Relaxed crystal structures

AgSb3 (R-3m), relaxed in r2SCAN+rVV10:
{"group": "R-3m", "cell": {"a": 4.196, "c": 20.374}, "sites": [["Ag", "3a", 0, 0, 0], ["Sb", "3b", 0, 0, 0.5], ["Sb", "6c", 0, 0, 0.2576]]}

La2InSb4 (P-4m2), relaxed in r2SCAN+rVV10:
{"group": "P-4m2", "cell": {"a": 4.411, "c": 11.042}, "sites": [["La", "2g", 0, 0.5, 0.2736], ["In", "1a", 0, 0, 0], ["Sb", "1c", 0.5, 0.5, 0.5], ["Sb", "1d", 0, 0, 0.5], ["Sb", "2g", 0, 0.5, 0.8321]]}

La2InSb4 (P-4m2), relaxed in PBEsol:
{"group": "P-4m2", "cell": {"a": 4.394, "c": 10.778}, "sites": [["La", "2g", 0, 0.5, 0.2699], ["In", "1a", 0, 0, 0], ["Sb", "1c", 0.5, 0.5, 0.5], ["Sb", "1d", 0, 0, 0.5], ["Sb", "2g", 0, 0.5, 0.8263]]}

Sr3Mg2Sb4 (C2/m), relaxed in r2SCAN+rVV10:
{"group": "C2/m", "cell": {"a": 17.245, "b": 4.707, "c": 7.59, "beta": 112.28}, "sites": [["Sr", "2a", 0, 0, 0], ["Sr", "4i", 0.1392, 0, 0.5688], ["Mg", "4i", 0.3237, 0, 0.0199], ["Sb", "4i", 0.2094, 0, 0.2108], ["Sb", "4i", 0.4942, 0, 0.3075]]}

BaPt2Sb2 (C2/m), relaxed in r2SCAN+rVV10:
{"group": "C2/m", "cell": {"a": 6.753, "b": 6.776, "c": 10.49, "beta": 91.47}, "sites": [["Ba", "4i", 0.2449, 0, 0.2462], ["Pt", "4g", 0, 0.2131, 0], ["Pt", "4i", 0.2531, 0, 0.6204], ["Sb", "4h", 0, 0.2503, 0.5], ["Sb", "4i", 0.2772, 0, 0.88]]}

Ho2ZnSb4 (P-4m2), relaxed in r2SCAN+rVV10:
{"group": "P-4m2", "cell": {"a": 4.241, "c": 9.966}, "sites": [["Ho", "2g", 0, 0.5, 0.2539], ["Zn", "1a", 0, 0, 0], ["Sb", "1c", 0.5, 0.5, 0.5], ["Sb", "1d", 0, 0, 0.5], ["Sb", "2g", 0, 0.5, 0.8414]]}
